Relaxed structures from a DFT study of B at the coincidence interface of Rh(111) with N-terminated wurtzite AlN(000-1)

They can include metastable forms and reference structures, such as a clean host or a free molecule. Learned potentials proposed many of the starting structures, and made any amorphous part.

A periodic cell (Al36BN36Rh83), relaxed in r2SCAN with the first 30 atoms held:
156
Lattice="8.0621 4.6547 0 -8.0621 4.6547 0 0 0 25.6194" pbc="T T T"
N -0.891 1.541 21.264
N -3.59 3.099 21.264
N 1.785 3.099 21.264
N -6.266 4.657 21.264
N -0.891 4.657 21.264
N 4.484 4.657 21.264
N -3.579 6.196 21.264
N 1.796 6.196 21.264
N -0.902 7.754 21.264
Al -2.676 1.566 21.894
Al 2.699 1.566 21.894
Al -0.02 3.099 21.894
Al 5.354 3.098 21.894
Al -2.676 4.632 21.894
Al 2.699 4.632 21.894
Al 0.011 6.221 21.894
Al 2.667 7.753 21.894
Al 0.012 9.287 21.894
Rh -1.791 3.099 24.238
Rh 3.584 3.099 24.238
Rh 0.897 7.754 24.238
Rh -0.451 0.773 24.287
Rh -4.474 3.101 24.287
Rh 0.9 3.101 24.287
Rh -5.821 5.422 24.287
Rh -3.138 5.429 24.287
Rh -0.447 5.422 24.287
Rh 2.237 5.428 24.287
Rh 4.928 5.422 24.287
Rh -1.787 7.756 24.287
Rh -3.1 2.308 0.841
Rh -0.42 2.342 0.843
Rh 2.271 2.308 0.841
Rh -7.166 4.649 0.844
Rh -1.79 4.648 0.841
Rh 3.583 4.648 0.845
Rh -3.108 6.997 0.845
Rh -0.414 6.962 0.843
Rh 2.269 6.998 0.844
Rh -4.457 4.651 0.858
Rh 0.916 4.65 0.853
Rh 6.292 4.652 0.856
Rh -1.745 1.549 3.032
Rh 0.937 1.549 3.027
Rh -5.787 3.881 3.033
Rh -3.098 3.873 3.029
Rh -0.411 3.883 3.027
Rh 2.277 3.871 3.03
Rh 4.963 3.882 3.03
Rh -4.434 6.204 3.034
Rh -1.751 6.209 3.025
Rh 0.943 6.207 3.028
Rh 3.624 6.205 3.024
Rh -0.409 8.525 3.03
Rh -0.389 0.778 5.231
Rh -4.418 3.101 5.226
Rh -1.736 3.1 5.223
Rh 0.956 3.097 5.224
Rh 3.639 3.101 5.227
Rh -5.762 5.427 5.237
Rh -3.079 5.435 5.221
Rh -0.392 5.434 5.213
Rh 2.3 5.432 5.218
Rh 4.986 5.43 5.223
Rh -1.734 7.762 5.234
Rh 0.951 7.765 5.234
Rh -3.057 2.329 7.423
Rh -0.374 2.32 7.417
Rh 2.307 2.332 7.426
Rh -4.406 4.649 7.432
Rh -7.098 4.657 7.428
Rh -1.728 4.676 7.379
Rh 0.981 4.666 7.391
Rh 3.67 4.667 7.41
Rh 6.346 4.65 7.436
Rh -3.069 6.985 7.422
Rh -0.375 6.98 7.427
Rh 2.315 6.975 7.409
Rh -0.405 3.898 9.51
Rh 2.316 3.821 9.607
Rh -5.749 3.917 9.592
Rh -3.046 3.852 9.619
Rh 5.003 3.925 9.622
Rh -4.367 6.184 9.613
Rh -1.735 6.196 9.633
Rh 1.021 6.205 9.601
Rh 3.688 6.207 9.631
Rh -1.67 1.569 9.655
Rh 0.961 1.553 9.663
Rh -0.378 8.479 9.652
B 0.882 3.951 11.169
Rh 3.705 3.061 11.717
Rh 1.085 7.761 11.713
Rh -4.477 3.107 11.769
Rh -2.842 5.136 11.837
Rh 2.389 5.257 11.825
Rh -5.657 5.53 11.778
Rh 5.113 5.666 11.825
Rh -1.841 7.742 11.797
Rh -0.309 0.563 11.877
Rh -0.801 3.019 11.905
Rh -0.288 5.616 11.886
N 2.591 1.542 13.782
N 5.319 3.087 13.796
N 2.591 4.646 13.841
N 2.621 7.743 13.781
N -0.153 3.082 13.907
N -2.784 4.669 13.877
N 7.98 4.668 13.885
N -0.085 6.167 13.896
N 5.275 6.165 13.863
Al 1.661 3.087 14.314
Al -1.008 1.531 14.438
Al -3.65 3.089 14.373
Al -6.336 4.647 14.366
Al -1.003 4.638 14.43
Al 4.392 4.623 14.374
Al -3.676 6.209 14.364
Al 1.721 6.195 14.384
Al -0.964 7.746 14.39
N -0.968 1.534 16.329
N -3.641 3.092 16.284
N 1.72 3.09 16.252
N -6.325 4.64 16.277
N -0.966 4.649 16.327
N 4.413 4.631 16.284
N -3.653 6.21 16.277
N 1.734 6.206 16.289
N -0.952 7.748 16.294
Al 2.622 1.55 16.86
Al -0.061 3.092 16.873
Al 5.318 3.092 16.876
Al 2.622 4.636 16.857
Al 8.01 4.642 16.878
Al -2.757 4.652 16.875
Al -0.055 6.197 16.879
Al 5.304 6.189 16.881
Al 2.635 7.75 16.875
N 2.652 1.548 18.766
N -0.033 3.095 18.777
N 5.342 3.095 18.776
N -2.727 4.648 18.777
N 2.652 4.643 18.765
N 8.034 4.644 18.778
N -0.03 6.202 18.779
N 5.335 6.198 18.78
N 2.654 7.752 18.775
Al -0.926 1.541 19.356
Al -3.617 3.097 19.363
Al 1.757 3.096 19.36
Al 4.446 4.647 19.36
Al -6.298 4.651 19.36
Al -0.926 4.65 19.355
Al -3.616 6.199 19.36
Al 1.764 6.196 19.358
Al -0.927 7.751 19.362

A slab (Al36BN36Rh84, net moment 6.1 μB), relaxed in r2SCAN with the first 30 atoms held:
157
Lattice="8.0621 4.6547 0 -8.0621 4.6547 0 0 0 36.51" pbc="T T F"
N -0.891 1.541 13.892
N -3.589 3.099 13.892
N 1.785 3.099 13.892
N -6.266 4.657 13.892
N -0.891 4.657 13.892
N 4.484 4.657 13.892
N -3.578 6.196 13.892
N 1.796 6.196 13.892
N -0.902 7.754 13.892
Al -2.676 1.566 14.522
Al 2.699 1.566 14.522
Al -0.02 3.099 14.522
Al 5.354 3.098 14.522
Al -2.675 4.632 14.522
Al 2.699 4.632 14.522
Al 0.012 6.221 14.522
Al 2.667 7.753 14.522
Al 0.012 9.287 14.522
Rh -0.451 0.773 16.915
Rh -4.474 3.101 16.915
Rh -1.79 3.099 16.866
Rh 0.9 3.101 16.915
Rh 3.584 3.099 16.866
Rh -5.821 5.422 16.915
Rh -3.138 5.429 16.915
Rh -0.447 5.422 16.915
Rh 2.237 5.428 16.915
Rh 4.928 5.422 16.915
Rh -1.787 7.756 16.915
Rh 0.897 7.754 16.866
B 3.587 3.099 6.187
N 2.847 1.804 6.463
N -5.362 3.099 6.513
N 5.099 3.1 6.471
N 2.847 4.395 6.463
N -0.004 0.004 6.593
N -2.667 1.57 6.612
N -0.01 3.099 6.564
N -2.667 4.63 6.608
N -0.004 6.195 6.594
Al -3.581 3.101 6.938
Al -6.18 4.688 6.877
Al 1.883 6.165 6.877
Al -1.027 7.754 6.904
Al -0.91 1.618 7.001
Al -0.912 4.58 7
Al 1.647 3.099 7.134
Al -3.51 6.075 7.149
Al 4.551 4.777 7.151
N -6.264 4.691 8.845
N 1.798 6.162 8.845
N -0.923 7.754 8.845
N -0.891 1.539 8.963
N -3.579 3.099 8.954
N 1.79 3.099 9.01
N -0.89 4.659 8.963
N 4.483 4.656 9.018
N -3.579 6.197 9.017
Al -8.054 4.65 9.45
Al 0.008 6.203 9.45
Al 2.682 7.754 9.393
Al -2.678 1.569 9.509
Al -0.013 3.099 9.506
Al -2.677 4.63 9.508
Al 2.683 4.651 9.527
Al -5.378 6.202 9.527
Al -2.688 7.754 9.532
N -2.683 1.553 11.428
N -0.005 3.099 11.425
N -2.683 4.645 11.427
N 2.685 4.656 11.43
N -5.377 6.196 11.43
N 0.006 6.215 11.382
N -2.678 7.754 11.43
N 2.674 7.754 11.361
N 0.006 9.293 11.382
Al -0.891 1.54 11.968
Al -3.596 3.099 11.96
Al 1.784 3.099 11.978
Al -6.27 4.641 11.97
Al -0.891 4.658 11.968
Al 4.484 4.659 11.977
Al -3.578 6.193 11.977
Al 1.792 6.212 11.97
Al -0.888 7.754 11.979
Rh -3.124 2.305 19.093
Rh -0.442 2.341 19.093
Rh 2.25 2.305 19.093
Rh -7.188 4.647 19.093
Rh -4.48 4.649 19.105
Rh -1.813 4.647 19.093
Rh 0.894 4.649 19.105
Rh 3.562 4.646 19.093
Rh 6.269 4.649 19.105
Rh -3.129 6.995 19.093
Rh -0.437 6.96 19.092
Rh 2.245 6.995 19.092
Rh -1.786 1.546 21.281
Rh 0.893 1.546 21.276
Rh -5.83 3.879 21.281
Rh -3.141 3.865 21.281
Rh -0.455 3.879 21.281
Rh 2.234 3.865 21.281
Rh 4.92 3.879 21.281
Rh -4.474 6.2 21.281
Rh -1.795 6.2 21.276
Rh 0.901 6.2 21.28
Rh 3.58 6.2 21.276
Rh -0.454 8.52 21.28
Rh -0.451 0.77 23.478
Rh -4.482 3.096 23.478
Rh -1.795 3.096 23.478
Rh 0.893 3.096 23.478
Rh 3.58 3.096 23.478
Rh -5.827 5.424 23.477
Rh -3.138 5.425 23.478
Rh -0.452 5.424 23.477
Rh 2.236 5.425 23.477
Rh 4.922 5.424 23.477
Rh -1.794 7.751 23.478
Rh 0.893 7.751 23.478
Rh -3.139 2.321 25.682
Rh -0.451 2.32 25.682
Rh 2.236 2.321 25.682
Rh -7.169 4.648 25.683
Rh -4.482 4.648 25.683
Rh -1.794 4.648 25.683
Rh 0.893 4.648 25.683
Rh 3.581 4.648 25.683
Rh 6.267 4.648 25.683
Rh -3.138 6.975 25.682
Rh -0.451 6.976 25.682
Rh 2.236 6.975 25.682
Rh -1.795 1.545 27.862
Rh 0.893 1.545 27.862
Rh -5.826 3.872 27.862
Rh -3.138 3.873 27.862
Rh -0.451 3.872 27.862
Rh 2.236 3.873 27.862
Rh 4.924 3.872 27.862
Rh -4.483 6.2 27.862
Rh -1.795 6.199 27.862
Rh 0.892 6.2 27.862
Rh 3.58 6.2 27.862
Rh -0.451 8.527 27.862
Rh -0.454 0.767 30.015
Rh -4.485 3.095 30.015
Rh -1.798 3.095 30.015
Rh 0.89 3.095 30.015
Rh 3.577 3.095 30.015
Rh -5.829 5.422 30.015
Rh -3.141 5.422 30.015
Rh -0.454 5.422 30.015
Rh 2.234 5.422 30.015
Rh 4.921 5.422 30.015
Rh -1.798 7.75 30.015
Rh 0.89 7.749 30.015

A slab (Al36BN36Rh84, net moment 7.7 μB), relaxed in r2SCAN with the first 30 atoms held:
157
Lattice="8.0621 4.6547 0 -8.0621 4.6547 0 0 0 36.51" pbc="T T F"
N -0.891 1.541 13.892
N -3.589 3.099 13.892
N 1.785 3.099 13.892
N -6.266 4.657 13.892
N -0.891 4.657 13.892
N 4.484 4.657 13.892
N -3.578 6.196 13.892
N 1.796 6.196 13.892
N -0.902 7.754 13.892
Al -2.676 1.566 14.522
Al 2.699 1.566 14.522
Al -0.02 3.099 14.522
Al 5.354 3.098 14.522
Al -2.675 4.632 14.522
Al 2.699 4.632 14.522
Al 0.012 6.221 14.522
Al 2.667 7.753 14.522
Al 0.012 9.287 14.522
Rh -0.451 0.773 16.915
Rh -4.474 3.101 16.915
Rh -1.79 3.099 16.866
Rh 0.9 3.101 16.915
Rh 3.584 3.099 16.866
Rh -5.821 5.422 16.915
Rh -3.138 5.429 16.915
Rh -0.447 5.422 16.915
Rh 2.237 5.428 16.915
Rh 4.928 5.422 16.915
Rh -1.787 7.756 16.915
Rh 0.897 7.754 16.866
N 0.001 3.099 6.497
N -2.686 7.754 6.497
N 2.688 7.754 6.497
N -2.686 4.651 6.666
N 2.688 4.651 6.666
N -5.373 6.202 6.666
N 0.001 6.202 6.666
N 5.376 6.202 6.666
N 0.001 9.305 6.666
Al -0.857 1.613 6.997
Al -3.658 3.099 6.997
Al 1.717 3.099 6.997
Al -6.231 4.585 6.997
Al -0.857 4.585 6.997
Al 4.518 4.585 6.997
Al -3.544 6.268 6.997
Al 1.831 6.268 6.997
Al -0.97 7.754 6.997
N -0.9 1.537 8.942
N -3.571 3.099 8.942
N 1.804 3.099 8.942
N -6.275 4.661 8.942
N -0.9 4.661 8.941
N 4.474 4.661 8.942
N -3.588 6.192 8.942
N 1.787 6.192 8.942
N -0.883 7.754 8.942
Al 0.001 3.099 9.47
Al -2.686 4.65 9.5
Al 2.689 4.65 9.5
Al -5.373 6.203 9.5
Al 0.001 6.203 9.5
Al 5.376 6.203 9.5
Al -2.687 7.754 9.47
Al 2.688 7.754 9.47
Al 0.001 9.305 9.5
N 0 3.099 11.398
N -2.685 4.649 11.414
N 2.689 4.649 11.415
N -5.373 6.203 11.415
N 0.002 6.204 11.414
N 5.377 6.203 11.414
N -2.688 7.754 11.398
N 2.687 7.754 11.399
N 0.002 9.304 11.414
Al -0.892 1.547 11.974
Al -3.586 3.099 11.974
Al 1.788 3.099 11.974
Al -6.267 4.651 11.974
Al -0.893 4.651 11.974
Al 4.482 4.651 11.974
Al -3.58 6.201 11.974
Al 1.795 6.202 11.974
Al -0.899 7.754 11.974
Rh -3.124 2.306 19.091
Rh -0.442 2.341 19.091
Rh 2.25 2.305 19.093
Rh -7.188 4.647 19.094
Rh -4.48 4.648 19.106
Rh -1.813 4.647 19.094
Rh 0.894 4.649 19.106
Rh 3.561 4.647 19.093
Rh 6.269 4.649 19.104
Rh -3.13 6.996 19.093
Rh -0.437 6.961 19.093
Rh 2.246 6.995 19.093
Rh -1.785 1.546 21.28
Rh 0.894 1.546 21.278
Rh -5.829 3.88 21.28
Rh -3.14 3.867 21.282
Rh -0.454 3.88 21.282
Rh 2.235 3.866 21.28
Rh 4.92 3.88 21.282
Rh -4.473 6.201 21.281
Rh -1.794 6.201 21.275
Rh 0.902 6.201 21.281
Rh 3.581 6.201 21.277
Rh -0.452 8.521 21.282
Rh -0.452 0.772 23.477
Rh -4.478 3.095 23.478
Rh -1.794 3.095 23.477
Rh 0.89 3.095 23.477
Rh 3.579 3.098 23.479
Rh -5.826 5.423 23.479
Rh -3.137 5.426 23.479
Rh -0.453 5.426 23.479
Rh 2.237 5.424 23.479
Rh 4.924 5.425 23.477
Rh -1.794 7.755 23.478
Rh 0.895 7.752 23.48
Rh -3.14 2.323 25.684
Rh -0.448 2.323 25.684
Rh 2.243 2.325 25.676
Rh -1.794 4.647 25.686
Rh 3.583 4.65 25.686
Rh 6.268 4.647 25.685
Rh -7.17 4.65 25.686
Rh -4.487 4.653 25.677
Rh 0.899 4.653 25.676
Rh -3.139 6.969 25.676
Rh -0.45 6.97 25.677
Rh 2.23 6.979 25.676
Rh -1.796 1.546 27.87
Rh 0.887 1.552 27.862
Rh -5.827 3.874 27.862
Rh -3.14 3.866 27.86
Rh -0.448 3.865 27.861
Rh 2.238 3.875 27.861
Rh 4.932 3.874 27.86
Rh -4.483 6.2 27.86
Rh -1.795 6.198 27.862
Rh 0.892 6.2 27.86
Rh 3.585 6.207 27.861
Rh -0.459 8.53 27.861
Rh -4.512 3.11 30.01
Rh 0.915 3.111 30.011
Rh 3.571 3.08 30.023
Rh -5.813 5.427 30.022
Rh -3.153 5.434 30.022
Rh -0.443 5.435 30.022
Rh 2.217 5.426 30.023
Rh -1.799 7.72 30.01
Rh 0.894 7.735 30.021
Rh -0.37 0.719 30.072
Rh -1.799 3.193 30.071
Rh 4.835 5.374 30.07
B -1.801 1.543 31.131

A slab (Al36BN36Rh83, net moment 10.6 μB), relaxed in r2SCAN with the first 30 atoms held:
156
Lattice="8.0621 4.6547 0 -8.0621 4.6547 0 0 0 36.51" pbc="T T F"
N -0.891 1.541 13.892
N -3.589 3.099 13.892
N 1.785 3.099 13.892
N -6.266 4.657 13.892
N -0.891 4.657 13.892
N 4.484 4.657 13.892
N -3.578 6.196 13.892
N 1.796 6.196 13.892
N -0.902 7.754 13.892
Al -2.676 1.566 14.522
Al 2.699 1.566 14.522
Al -0.02 3.099 14.522
Al 5.354 3.098 14.522
Al -2.675 4.632 14.522
Al 2.699 4.632 14.522
Al 0.012 6.221 14.522
Al 2.667 7.753 14.522
Al 0.012 9.287 14.522
Rh -0.451 0.773 16.915
Rh -4.474 3.101 16.915
Rh -1.79 3.099 16.866
Rh 0.9 3.101 16.915
Rh 3.584 3.099 16.866
Rh -5.821 5.422 16.915
Rh -3.138 5.429 16.915
Rh -0.447 5.422 16.915
Rh 2.237 5.428 16.915
Rh 4.928 5.422 16.915
Rh -1.787 7.756 16.915
Rh 0.897 7.754 16.866
N 0.001 3.099 6.497
N -2.686 7.754 6.497
N 2.688 7.754 6.497
N -2.686 4.651 6.666
N 2.688 4.651 6.666
N -5.374 6.202 6.666
N 0.001 6.202 6.666
N 5.376 6.202 6.665
N 0.001 9.305 6.665
Al -0.857 1.612 6.996
Al -3.657 3.099 6.997
Al 1.718 3.099 6.997
Al -6.232 4.586 6.997
Al -0.857 4.586 6.997
Al 4.518 4.586 6.997
Al -3.544 6.267 6.997
Al 1.83 6.267 6.997
Al -0.97 7.754 6.997
N -0.9 1.537 8.941
N -3.571 3.099 8.941
N 1.804 3.099 8.942
N -6.275 4.661 8.941
N -0.9 4.661 8.941
N 4.475 4.661 8.942
N -3.588 6.192 8.942
N 1.787 6.192 8.942
N -0.883 7.754 8.942
Al 0.001 3.099 9.47
Al -2.686 4.65 9.5
Al 2.689 4.65 9.5
Al -5.373 6.203 9.5
Al 0.001 6.203 9.5
Al 5.376 6.203 9.5
Al -2.687 7.754 9.47
Al 2.688 7.754 9.47
Al 0.001 9.305 9.5
N 0 3.099 11.398
N -2.685 4.649 11.414
N 2.689 4.649 11.414
N -5.373 6.203 11.415
N 0.002 6.204 11.414
N 5.377 6.203 11.414
N -2.688 7.754 11.398
N 2.687 7.754 11.398
N 0.002 9.304 11.414
Al -0.892 1.547 11.974
Al -3.586 3.099 11.974
Al 1.788 3.099 11.974
Al -6.267 4.651 11.974
Al -0.892 4.651 11.974
Al 4.482 4.651 11.974
Al -3.58 6.202 11.974
Al 1.795 6.202 11.974
Al -0.899 7.754 11.974
Rh -3.123 2.305 19.093
Rh -0.442 2.34 19.094
Rh 2.25 2.305 19.093
Rh -7.188 4.647 19.093
Rh -4.481 4.649 19.105
Rh -1.813 4.646 19.092
Rh 0.894 4.648 19.103
Rh 3.561 4.646 19.093
Rh 6.269 4.649 19.105
Rh -3.131 6.995 19.093
Rh -0.437 6.96 19.093
Rh 2.245 6.995 19.094
Rh -1.789 1.543 21.284
Rh 0.892 1.547 21.276
Rh -5.83 3.879 21.281
Rh -3.14 3.864 21.28
Rh -0.454 3.879 21.281
Rh 2.233 3.866 21.28
Rh 4.919 3.878 21.28
Rh -4.472 6.198 21.284
Rh -1.794 6.2 21.276
Rh 0.901 6.203 21.282
Rh 3.579 6.2 21.276
Rh -0.453 8.52 21.281
Rh -0.451 0.772 23.478
Rh -4.483 3.097 23.477
Rh -1.794 3.096 23.477
Rh 0.893 3.095 23.483
Rh 3.579 3.096 23.477
Rh -5.828 5.426 23.478
Rh -3.141 5.426 23.475
Rh -0.451 5.424 23.476
Rh 2.234 5.425 23.475
Rh 4.924 5.426 23.475
Rh -1.794 7.752 23.477
Rh 0.892 7.758 23.487
Rh -3.135 2.325 25.684
Rh -0.449 2.32 25.688
Rh 2.234 2.321 25.689
Rh -7.17 4.644 25.676
Rh -4.486 4.645 25.682
Rh 6.27 4.645 25.682
Rh -1.805 4.66 25.659
Rh 0.892 4.65 25.675
Rh 3.589 4.66 25.659
Rh -3.143 6.98 25.683
Rh -0.454 6.97 25.69
Rh 2.239 6.969 25.689
Rh -1.794 1.532 27.866
Rh 0.892 1.543 27.898
Rh -0.456 3.829 27.877
Rh 2.239 3.83 27.879
Rh -5.831 3.862 27.868
Rh -3.129 3.875 27.855
Rh 4.912 3.874 27.855
Rh -4.485 6.187 27.866
Rh -1.803 6.198 27.859
Rh 0.892 6.202 27.859
Rh 3.585 6.197 27.859
Rh -0.447 8.518 27.869
B 0.888 4.044 29.442
Rh -0.455 0.762 30.006
Rh -4.462 3.129 30.021
Rh -1.807 3.075 30.017
Rh 3.588 3.076 30.017
Rh -5.828 5.417 30.006
Rh -3.126 5.422 30.018
Rh 4.906 5.423 30.016
Rh -1.822 7.784 30.021
Rh 0.89 7.755 30.024
Rh -0.486 5.435 30.066
Rh 2.265 5.431 30.068

A slab (Al36N36Rh83, net moment 10.2 μB), relaxed in r2SCAN with the first 30 atoms held:
155
Lattice="8.0621 4.6547 0 -8.0621 4.6547 0 0 0 36.51" pbc="T T F"
N -0.891 1.541 13.892
N -3.589 3.099 13.892
N 1.785 3.099 13.892
N -6.266 4.657 13.892
N -0.891 4.657 13.892
N 4.484 4.657 13.892
N -3.579 6.196 13.892
N 1.796 6.196 13.892
N -0.902 7.754 13.892
Al -2.676 1.566 14.522
Al 2.699 1.566 14.522
Al -0.02 3.099 14.522
Al 5.354 3.099 14.522
Al -2.676 4.632 14.522
Al 2.699 4.632 14.522
Al 0.011 6.221 14.522
Al 2.667 7.753 14.522
Al 0.012 9.287 14.522
Rh -0.451 0.774 16.915
Rh -4.474 3.101 16.915
Rh -1.791 3.099 16.866
Rh 0.9 3.101 16.915
Rh 3.584 3.099 16.866
Rh -5.821 5.422 16.915
Rh -3.138 5.428 16.915
Rh -0.447 5.422 16.915
Rh 2.237 5.428 16.915
Rh 4.928 5.422 16.915
Rh -1.787 7.756 16.915
Rh 0.897 7.754 16.866
N 0.001 3.099 6.498
N -2.686 7.754 6.498
N 2.688 7.754 6.498
N -2.686 4.65 6.666
N 2.688 4.65 6.666
N -5.374 6.202 6.666
N 0.001 6.202 6.666
N 5.376 6.202 6.666
N 0.001 9.305 6.666
Al -0.857 1.612 6.997
Al -3.657 3.099 6.997
Al 1.717 3.099 6.997
Al -6.232 4.585 6.997
Al -0.857 4.585 6.997
Al 4.518 4.586 6.997
Al -3.544 6.267 6.997
Al 1.83 6.267 6.997
Al -0.97 7.754 6.997
N -0.9 1.537 8.942
N -3.571 3.099 8.942
N 1.804 3.099 8.942
N -6.275 4.661 8.942
N -0.9 4.661 8.942
N 4.474 4.661 8.942
N -3.588 6.192 8.942
N 1.787 6.192 8.942
N -0.883 7.754 8.942
Al 0.001 3.099 9.471
Al -2.686 4.65 9.5
Al 2.689 4.65 9.5
Al -5.373 6.202 9.5
Al 0.001 6.202 9.5
Al 5.376 6.202 9.5
Al -2.687 7.754 9.471
Al 2.688 7.754 9.471
Al 0.001 9.305 9.5
N 0 3.099 11.399
N -2.685 4.649 11.415
N 2.689 4.649 11.415
N -5.373 6.203 11.415
N 0.002 6.203 11.415
N 5.376 6.203 11.415
N -2.688 7.754 11.399
N 2.687 7.754 11.399
N 0.002 9.304 11.415
Al -0.893 1.547 11.975
Al -3.586 3.099 11.975
Al 1.788 3.099 11.974
Al -6.267 4.651 11.975
Al -0.892 4.651 11.975
Al 4.482 4.651 11.975
Al -3.58 6.201 11.974
Al 1.795 6.201 11.975
Al -0.899 7.754 11.974
Rh -3.123 2.306 19.094
Rh -0.442 2.341 19.092
Rh 2.25 2.306 19.092
Rh -7.188 4.647 19.093
Rh -4.48 4.649 19.106
Rh -1.813 4.646 19.093
Rh 0.895 4.648 19.104
Rh 3.562 4.646 19.093
Rh 6.27 4.649 19.106
Rh -3.13 6.995 19.094
Rh -0.436 6.96 19.094
Rh 2.246 6.995 19.094
Rh -1.789 1.544 21.283
Rh 0.893 1.546 21.274
Rh -5.829 3.88 21.282
Rh -3.14 3.865 21.281
Rh -0.454 3.879 21.279
Rh 2.234 3.865 21.279
Rh 4.919 3.879 21.282
Rh -4.471 6.198 21.283
Rh -1.794 6.2 21.277
Rh 0.901 6.204 21.283
Rh 3.58 6.2 21.276
Rh -0.454 8.521 21.281
Rh -0.451 0.772 23.475
Rh -4.481 3.096 23.476
Rh -1.793 3.095 23.475
Rh 0.893 3.096 23.482
Rh 3.578 3.095 23.475
Rh -5.827 5.426 23.475
Rh -3.134 5.422 23.486
Rh -0.45 5.422 23.475
Rh 2.235 5.423 23.475
Rh 4.919 5.421 23.486
Rh -1.794 7.751 23.476
Rh 0.893 7.755 23.487
Rh -3.137 2.325 25.684
Rh -0.448 2.322 25.683
Rh 2.234 2.323 25.683
Rh -7.169 4.647 25.674
Rh -4.486 4.648 25.684
Rh -1.796 4.649 25.674
Rh 0.893 4.646 25.684
Rh 3.582 4.649 25.674
Rh 6.271 4.647 25.684
Rh -3.139 6.979 25.683
Rh -0.454 6.973 25.684
Rh 2.24 6.972 25.683
Rh -1.784 1.552 27.856
Rh 0.892 1.579 27.894
Rh -5.834 3.87 27.855
Rh -3.135 3.88 27.856
Rh -0.422 3.854 27.894
Rh 2.207 3.855 27.895
Rh 4.92 3.878 27.855
Rh -4.495 6.206 27.856
Rh -1.801 6.193 27.855
Rh 0.892 6.185 27.856
Rh 3.584 6.193 27.855
Rh -0.443 8.526 27.856
Rh -0.454 0.764 29.986
Rh -4.485 3.096 30.015
Rh -1.801 3.097 29.986
Rh 3.584 3.1 29.986
Rh -5.827 5.416 29.985
Rh -3.142 5.423 30.011
Rh -0.459 5.427 29.986
Rh 2.241 5.425 29.986
Rh 4.923 5.424 30.009
Rh -1.796 7.749 30.015
Rh 0.89 7.748 30.011
